Relaxed crystal structures

Fe4Te5 (P2/c), relaxed in r2SCAN:
{"group": "P2/c", "cell": {"a": 8.872, "b": 6.368, "c": 12.494, "beta": 132.53}, "sites": [["Fe", "4g", 0.1093, 0.0124, 0.4494], ["Fe", "4g", 0.2977, 0.0004, 0.3535], ["Te", "2e", 0, 0.7381, 0.25], ["Te", "4g", 0.1892, 0.2488, 0.1443], ["Te", "4g", 0.4158, 0.2573, 0.557]]}

KFe2Te2 (Cmmm), relaxed in r2SCAN:
{"group": "Cmmm", "cell": {"a": 5.716, "b": 15.54, "c": 5.935}, "sites": [["K", "2a", 0, 0, 0], ["K", "2c", 0.5, 0, 0.5], ["Fe", "8m", 0.25, 0.25, 0.2161], ["Te", "4i", 0, 0.3683, 0], ["Te", "4j", 0, 0.1493, 0.5]]}

Ta7MnFe8Sb8 (F-43m), relaxed in r2SCAN:
{"group": "F-43m", "cell": {"a": 11.827}, "sites": [["Mn", "4a", 0, 0, 0], ["Ta", "4b", 0.5, 0.5, 0.5], ["Ta", "24g", -0.0007, 0.25, 0.25], ["Fe", "16e", 0.1248, 0.1248, 0.1248], ["Fe", "16e", 0.6254, 0.6254, 0.6254], ["Sb", "24f", 0.2497, 0, 0], ["Sb", "4c", 0.25, 0.25, 0.25], ["Sb", "4d", 0.75, 0.75, 0.75]]}

Ta7Fe17Al8 (Fm-3m), relaxed in r2SCAN:
{"group": "Fm-3m", "cell": {"a": 11.678}, "sites": [["Fe", "4a", 0, 0, 0], ["Ta", "4b", 0.5, 0.5, 0.5], ["Ta", "24d", 0, 0.25, 0.25], ["Fe", "32f", 0.1229, 0.1229, 0.1229], ["Fe", "32f", 0.3752, 0.3752, 0.3752], ["Al", "24e", 0.2481, 0, 0], ["Al", "8c", 0.25, 0.25, 0.25]]}

V7Fe9Sb8 (F-43m), relaxed in r2SCAN:
{"group": "F-43m", "cell": {"a": 11.796}, "sites": [["Fe", "4a", 0, 0, 0], ["V", "4b", 0.5, 0.5, 0.5], ["V", "24g", -0.0002, 0.25, 0.25], ["Fe", "16e", 0.1267, 0.1267, 0.1267], ["Fe", "16e", 0.625, 0.625, 0.625], ["Sb", "24f", 0.2484, 0, 0], ["Sb", "4c", 0.25, 0.25, 0.25], ["Sb", "4d", 0.75, 0.75, 0.75]]}

Ta9Fe21Al10 (P4/m), relaxed in r2SCAN:
{"group": "P4/m", "cell": {"a": 9.239, "c": 5.846}, "sites": [["Fe", "1a", 0, 0, 0], ["Ta", "4j", 0.3991, 0.1995, 0], ["Ta", "4k", 0.2982, 0.9008, 0.5], ["Ta", "1d", 0.5, 0.5, 0.5], ["Fe", "8l", 0.1959, 0.0981, 0.2441], ["Fe", "8l", 0.2992, 0.4002, 0.2502], ["Fe", "4i", 0, 0.5, 0.2501], ["Al", "4j", 0.2984, 0.9007, 0], ["Al", "1c", 0.5, 0.5, 0], ["Al", "1b", 0, 0, 0.5], ["Al", "4k", 0.3982, 0.199, 0.5]]}

Ta9Fe21Al10 (P4/mmm), relaxed in r2SCAN:
{"group": "P4/mmm", "cell": {"a": 4.155, "c": 29.213}, "sites": [["Fe", "1a", 0, 0, 0], ["Al", "1c", 0.5, 0.5, 0], ["Ta", "2h", 0.5, 0.5, 0.0989], ["Al", "2g", 0, 0, 0.0979], ["Ta", "2g", 0, 0, 0.199], ["Al", "2h", 0.5, 0.5, 0.1993], ["Ta", "2h", 0.5, 0.5, 0.2994], ["Al", "2g", 0, 0, 0.2994], ["Ta", "2g", 0, 0, 0.3997], ["Al", "2h", 0.5, 0.5, 0.3997], ["Ta", "1d", 0.5, 0.5, 0.5], ["Al", "1b", 0, 0, 0.5], ["Fe", "4i", 0, 0.5, 0.0465], ["Fe", "4i", 0, 0.5, 0.1489], ["Fe", "4i", 0, 0.5, 0.2493], ["Fe", "4i", 0, 0.5, 0.3496], ["Fe", "4i", 0, 0.5, 0.4499]]}

Ta9Fe21Al10 (P4/nmm), relaxed in r2SCAN:
{"group": "P4/nmm", "origin": 2, "cell": {"a": 4.154, "c": 58.334}, "sites": [["Fe", "2c", 0.25, 0.25, 0.0237], ["Fe", "2a", 0.75, 0.25, 0], ["Fe", "4f", 0.75, 0.25, 0.0468], ["Fe", "4f", 0.75, 0.25, 0.0982], ["Fe", "4f", 0.75, 0.25, 0.1484], ["Fe", "4f", 0.75, 0.25, 0.1987], ["Fe", "4f", 0.75, 0.25, 0.2489], ["Fe", "4f", 0.75, 0.25, 0.2991], ["Fe", "4f", 0.75, 0.25, 0.3493], ["Fe", "4f", 0.75, 0.25, 0.3996], ["Fe", "4f", 0.75, 0.25, 0.4498], ["Fe", "2b", 0.75, 0.25, 0.5], ["Ta", "2c", 0.25, 0.25, 0.1233], ["Ta", "2c", 0.25, 0.25, 0.2238], ["Ta", "2c", 0.25, 0.25, 0.3242], ["Ta", "2c", 0.25, 0.25, 0.4247], ["Ta", "2c", 0.25, 0.25, 0.5251], ["Ta", "2c", 0.25, 0.25, 0.6255], ["Ta", "2c", 0.25, 0.25, 0.726], ["Ta", "2c", 0.25, 0.25, 0.8264], ["Ta", "2c", 0.25, 0.25, 0.9269], ["Al", "2c", 0.25, 0.25, 0.0727], ["Al", "2c", 0.25, 0.25, 0.1736], ["Al", "2c", 0.25, 0.25, 0.274], ["Al", "2c", 0.25, 0.25, 0.3745], ["Al", "2c", 0.25, 0.25, 0.4749], ["Al", "2c", 0.25, 0.25, 0.5753], ["Al", "2c", 0.25, 0.25, 0.6758], ["Al", "2c", 0.25, 0.25, 0.7762], ["Al", "2c", 0.25, 0.25, 0.8766], ["Al", "2c", 0.25, 0.25, 0.9767]]}
